Relaxed crystal structures

PaTa2B3O12 (I41/amd), relaxed in r2SCAN:
{"group": "I4_1/amd", "origin": 2, "cell": {"a": 6.425, "c": 16.701}, "sites": [["Pa", "4a", 0, 0.75, 0.125], ["Ta", "8e", 0, 0.25, 0.2126], ["B", "4b", 0, 0.25, 0.375], ["B", "8e", 0, 0.25, 0.0466], ["O", "16h", 0, 0.0818, 0.1043], ["O", "16h", 0, 0.0729, 0.4335], ["O", "16h", 0, 0.0664, 0.7578]]}

PaTa2B3O12 (Fddd), relaxed in r2SCAN:
{"group": "Fddd", "origin": 1, "cell": {"a": 8.988, "b": 27.301, "c": 5.587}, "sites": [["Pa", "8a", 0, 0, 0], ["Ta", "16f", 0, 0.3347, 0], ["B", "8b", 0, 0, 0.5], ["B", "16f", 0, 0.3379, 0.5], ["O", "32h", 0.906, 0.0309, 0.3416], ["O", "32h", 0.911, 0.3658, 0.3221], ["O", "32h", 0.915, 0.6912, 0.3286]]}

PaTa2B3O12 (C2/c), relaxed in r2SCAN:
{"group": "C2/c", "cell": {"a": 14.375, "b": 9.078, "c": 5.292, "beta": 97.16}, "sites": [["Pa", "4e", 0, 0.1328, 0.25], ["Ta", "8f", 0.3307, 0.1214, 0.9243], ["B", "8f", 0.1709, 0.1323, 0.5848], ["B", "4e", 0, 0.6097, 0.25], ["O", "8f", 0.0863, 0.0451, 0.6013], ["O", "8f", 0.1477, 0.2227, 0.3531], ["O", "8f", 0.4102, 0.0292, 0.2574], ["O", "8f", 0.4682, 0.1988, 0.0255], ["O", "8f", 0.745, 0.0355, 0.9108], ["O", "8f", 0.8029, 0.2159, 0.6778]]}

NpTa3B4O16 (C222), relaxed in r2SCAN:
{"group": "C222", "cell": {"a": 8.897, "b": 5.56, "c": 8.97}, "sites": [["Np", "2a", 0, 0, 0], ["Ta", "2c", 0.5, 0, 0.5], ["Ta", "4k", 0.25, 0.25, 0.7446], ["B", "2b", 0, 0.5, 0], ["B", "2d", 0, 0, 0.5], ["B", "4k", 0.25, 0.25, 0.263], ["O", "8l", 0.9056, 0.3413, 0.0941], ["O", "8l", 0.4114, 0.3246, 0.5882], ["O", "8l", 0.163, 0.0771, 0.1747], ["O", "8l", 0.339, 0.074, 0.3473]]}

PaTa2B3O12 (P-1), relaxed in r2SCAN:
{"group": "P-1", "cell": {"a": 8.459, "b": 8.512, "c": 5.3, "alpha": 84.26, "beta": 83.99, "gamma": 64.92}, "sites": [["Pa", "2i", 0.7859, 0.0426, 0.9148], ["Ta", "2i", 0.4657, 0.7017, 0.588], ["Ta", "2i", 0.1217, 0.3806, 0.2449], ["B", "2i", 0.6341, 0.8657, 0.2685], ["B", "2i", 0.2973, 0.5328, 0.9108], ["B", "2i", 0.9448, 0.2265, 0.5738], ["O", "2i", 0.6189, 0.0479, 0.2735], ["O", "2i", 0.7435, 0.8011, 0.0316], ["O", "2i", 0.6937, 0.7517, 0.5001], ["O", "2i", 0.4634, 0.8642, 0.2638], ["O", "2i", 0.3036, 0.7017, 0.9142], ["O", "2i", 0.4134, 0.4741, 0.677], ["O", "2i", 0.352, 0.422, 0.148], ["O", "2i", 0.1176, 0.5391, 0.9151], ["O", "2i", 0.9487, 0.3968, 0.5824], ["O", "2i", 0.0628, 0.168, 0.3457], ["O", "2i", 0.0133, 0.1081, 0.7974], ["O", "2i", 0.7719, 0.2265, 0.5585]]}

PaTa2B3O12 (C2/c), relaxed in r2SCAN:
{"group": "I2/a", "cell": {"a": 4.633, "b": 10.996, "c": 13.258, "beta": 83.46}, "sites": [["Pa", "4e", 0.25, 0.632, 0], ["Ta", "8f", 0.3187, 0.6081, 0.3377], ["B", "4e", 0.25, 0.1231, 0], ["B", "8f", 0.1565, 0.1217, 0.3204], ["O", "8f", -0.0017, 0.1908, 0.0524], ["O", "8f", -0.0316, 0.2262, 0.3624], ["O", "8f", 0.049, 0.1507, 0.7117], ["O", "8f", 0.3736, 0.0482, 0.081], ["O", "8f", 0.1226, 0.0437, 0.4119], ["O", "8f", 0.4897, 0.0669, 0.764]]}
